Relaxed structures from a DFT study of one Sc atom on free-standing pristine monolayer 1T-ZrS2

They can include metastable forms and reference structures, such as a clean host or a free molecule. Learned potentials proposed many of the starting structures, and made any amorphous part.

A slab (S32ScZr16, net moment 1 μB), relaxed in r2SCAN+rVV10:
49
Lattice="14.7135 0 0 -7.3568 12.7423 0 0 0 17" pbc="T T F"
S 0.946 2.676 6.509
S 11.924 2.677 6.509
S 4.592 8.992 6.508
S 8.278 8.992 6.508
S -4.568 12.227 6.508
S 2.724 12.227 6.509
S 6.434 12.213 6.5
S 4.619 2.669 6.562
S 8.252 2.668 6.564
S -0.922 5.833 6.551
S 2.776 5.83 6.563
S 6.436 5.815 6.562
S 10.094 5.83 6.564
S -2.768 9.031 6.55
S 0.925 9.031 6.551
S -0.921 12.235 6.564
Zr -6.39 11.123 7.85
Zr -0.922 1.649 7.851
Zr 4.547 11.123 7.851
Zr 2.809 1.624 7.968
Zr 6.435 1.593 8.048
Zr 10.062 1.624 7.97
Zr 0.927 4.785 7.992
Zr 4.595 4.78 8.047
Zr 8.275 4.78 8.048
Zr 11.943 4.785 7.993
Zr 6.435 7.904 7.968
Zr -0.922 7.965 7.963
Zr 2.757 7.954 7.992
Zr 10.114 7.954 7.993
Zr -2.751 11.156 7.992
Zr 0.908 11.156 7.993
S -0.921 3.67 9.418
S -2.756 6.906 9.431
S 0.913 6.906 9.43
S -4.642 10.113 9.417
S -0.922 10.083 9.431
S 2.799 10.112 9.418
S 0.933 0.541 9.466
S 4.576 0.52 9.46
S 8.294 0.52 9.461
S 11.936 0.541 9.467
S 2.736 3.707 9.46
S 6.435 3.718 9.493
S 10.134 3.707 9.461
S 4.595 6.927 9.46
S 8.275 6.926 9.46
S 6.436 10.071 9.465
Sc 6.435 12.212 10.5

A slab (S32ScZr16, net moment 1 μB), relaxed in r2SCAN+rVV10:
49
Lattice="14.7135 0 0 -7.3568 12.7423 0 0 0 17" pbc="T T F"
S 8.274 8.961 6.418
S -4.543 12.246 6.418
S 6.377 12.246 6.417
S 0.917 2.649 6.527
S 4.651 2.668 6.524
S 11.897 2.668 6.524
S -0.937 5.833 6.531
S 2.772 5.832 6.53
S 6.452 5.787 6.524
S 10.096 5.787 6.524
S -2.767 9.03 6.528
S 0.917 9.044 6.53
S 4.602 9.03 6.527
S -0.884 12.254 6.524
S 2.718 12.255 6.524
S 8.274 2.656 6.599
Zr 8.274 11.151 7.642
Zr 2.833 1.641 7.887
Zr 13.716 1.641 7.887
Zr 6.433 7.876 7.887
Zr 10.116 7.876 7.887
Zr -2.682 11.193 7.887
Zr 4.518 11.193 7.887
Zr -2.751 4.785 8.017
Zr 0.917 4.785 7.96
Zr 4.585 4.785 8.017
Zr -0.917 7.962 7.96
Zr 2.752 7.963 7.96
Zr 0.917 11.139 8.016
Zr 6.46 1.608 8.059
Zr 10.089 1.608 8.06
Zr 8.274 4.751 8.059
S 0.917 0.507 9.397
S 4.555 0.508 9.406
S 11.994 0.508 9.406
S -0.91 3.686 9.418
S 2.745 3.686 9.418
S -2.783 6.929 9.418
S 0.918 6.903 9.406
S 4.617 6.929 9.418
S 8.274 6.951 9.406
S -4.621 10.101 9.398
S -0.955 10.095 9.418
S 2.79 10.094 9.418
S 6.457 10.102 9.397
S 8.274 0.52 9.498
S 6.425 3.724 9.498
S 10.124 3.724 9.498
Sc -6.438 11.151 10.582

A slab (S32ScZr16, net moment 1 μB), relaxed in r2SCAN+rVV10:
49
Lattice="14.7135 0 0 -7.3568 12.7423 0 0 0 17" pbc="T T F"
S 0.85 2.698 6.509
S 4.587 2.699 6.506
S 2.719 5.854 6.549
S -2.795 9.013 6.51
S 8.234 9.013 6.507
S 4.565 9.053 6.548
S -4.636 12.234 6.498
S -0.926 12.247 6.508
S 6.365 12.25 6.508
S 8.26 2.69 6.562
S 11.891 2.69 6.565
S 10.075 5.836 6.564
S -0.98 5.851 6.565
S 6.418 5.85 6.563
S 0.872 9.054 6.551
S 2.718 12.258 6.565
Zr 2.721 1.672 7.849
Zr -2.749 11.145 7.849
Zr 8.189 11.144 7.848
Zr 6.449 1.645 7.966
Zr 13.702 1.646 7.972
Zr 0.871 4.807 7.992
Zr 4.569 4.807 7.992
Zr 8.236 4.8 8.05
Zr 11.916 4.802 8.05
Zr 10.076 7.926 7.971
Zr -0.959 7.977 7.994
Zr 2.719 7.987 7.962
Zr 6.398 7.976 7.99
Zr 0.89 11.178 7.995
Zr 4.549 11.178 7.99
Zr 10.075 1.615 8.052
S 2.719 3.691 9.417
S 0.886 6.928 9.43
S 4.554 6.929 9.429
S -1.001 10.134 9.419
S 2.721 10.103 9.43
S 6.439 10.134 9.415
S 8.215 0.541 9.462
S 11.934 0.54 9.462
S 0.867 0.562 9.466
S 4.574 0.563 9.468
S -0.939 3.729 9.462
S 6.376 3.728 9.46
S 10.075 3.739 9.496
S -2.798 6.948 9.462
S 8.234 6.948 9.46
S -4.638 10.094 9.466
Sc -4.637 12.234 10.502

A slab (S32ScZr16, net moment 1 μB), relaxed in r2SCAN+rVV10:
49
Lattice="14.7135 0 0 -7.3568 12.7423 0 0 0 17" pbc="T T F"
S 1.357 2.783 6.623
S 11.513 2.784 6.621
S -0.921 5.793 6.827
S 2.897 5.886 6.965
S 9.972 5.887 6.964
S -2.827 9.008 6.951
S 0.984 9.008 6.951
S -0.921 12.18 6.98
Zr -0.922 2.161 7.127
S 4.626 2.662 7.076
S 8.244 2.663 7.076
S 6.435 5.887 7.165
S 4.662 9.103 7.226
S 8.208 9.103 7.226
S -4.725 12.163 7.164
S 2.883 12.163 7.163
S 6.436 12.548 7.753
Zr 1.032 4.834 8.227
Zr 11.837 4.835 8.225
Zr -0.922 7.918 8.3
Zr -2.726 11.101 8.411
Zr 0.882 11.1 8.411
Zr 2.848 1.552 8.538
Zr 6.435 1.577 8.47
Zr 10.022 1.553 8.535
Zr 2.765 7.951 8.5
Zr 10.106 7.951 8.499
Zr 4.63 4.783 8.575
Zr 8.239 4.785 8.575
Zr 6.435 7.981 8.694
Zr -6.317 11.081 8.843
Zr 4.474 11.082 8.842
S -0.922 3.353 9.353
S -2.69 6.815 9.793
S 0.847 6.815 9.792
S -0.921 10.008 9.826
S 4.664 0.481 9.919
S 8.207 0.482 9.918
S 2.641 3.732 9.857
S 10.229 3.732 9.856
Sc 13.793 0.997 10.022
S 6.435 3.697 9.995
S 4.531 6.878 10.041
S 8.34 6.878 10.041
S -4.435 9.998 10.054
S 2.592 9.998 10.054
S 6.435 10.073 10.196
S 1.389 0.382 10.379
S 11.482 0.383 10.377

A slab (S32ScZr16, net moment 1 μB), relaxed in r2SCAN+rVV10:
49
Lattice="14.7135 0 0 -7.3568 12.7423 0 0 0 17" pbc="T T F"
S 0.522 2.978 6.622
S -4.526 11.721 6.622
S 6.391 12.194 6.806
S 11.762 2.743 6.946
S 8.248 8.83 6.946
Sc 2.21 1.286 6.98
S 4.576 8.948 6.956
S 0.868 9.006 7.002
S 2.671 12.247 6.957
S 2.796 5.737 7.142
S -1.031 5.863 7.081
S -2.803 8.933 7.081
S -0.998 12.31 7.142
S 8.132 2.663 7.205
S 6.363 5.726 7.206
S 10.013 5.791 7.173
S 4.25 2.464 7.649
Zr 13.64 1.653 8.158
Zr 8.244 11.002 8.159
Zr 4.576 11.148 8.306
Zr 2.711 7.986 8.42
Zr 0.906 11.112 8.42
Zr 10.075 1.57 8.499
Zr 0.805 4.827 8.463
Zr -0.968 7.946 8.528
Zr 6.388 7.956 8.499
Zr -2.783 11.041 8.462
Zr 11.861 4.773 8.589
Zr 10.056 7.9 8.59
Zr 8.204 4.746 8.697
Zr 6.511 1.513 8.774
Zr 4.556 4.897 8.774
S 1.178 0.69 9.25
S 12.02 0.502 9.775
S -0.933 3.574 9.837
S 2.765 10.101 9.831
S -4.736 10.162 9.837
S 6.436 10.174 9.774
Zr 3.218 1.868 9.875
S 0.878 6.923 9.921
S -0.931 10.056 9.92
S 8.354 0.421 10.033
S 10.098 3.641 10.049
S -2.819 6.877 10.019
S 8.193 6.94 10.049
S 4.533 7.039 10.033
S 6.36 3.683 10.17
S 4.897 0.204 10.378
S 2.617 4.153 10.378
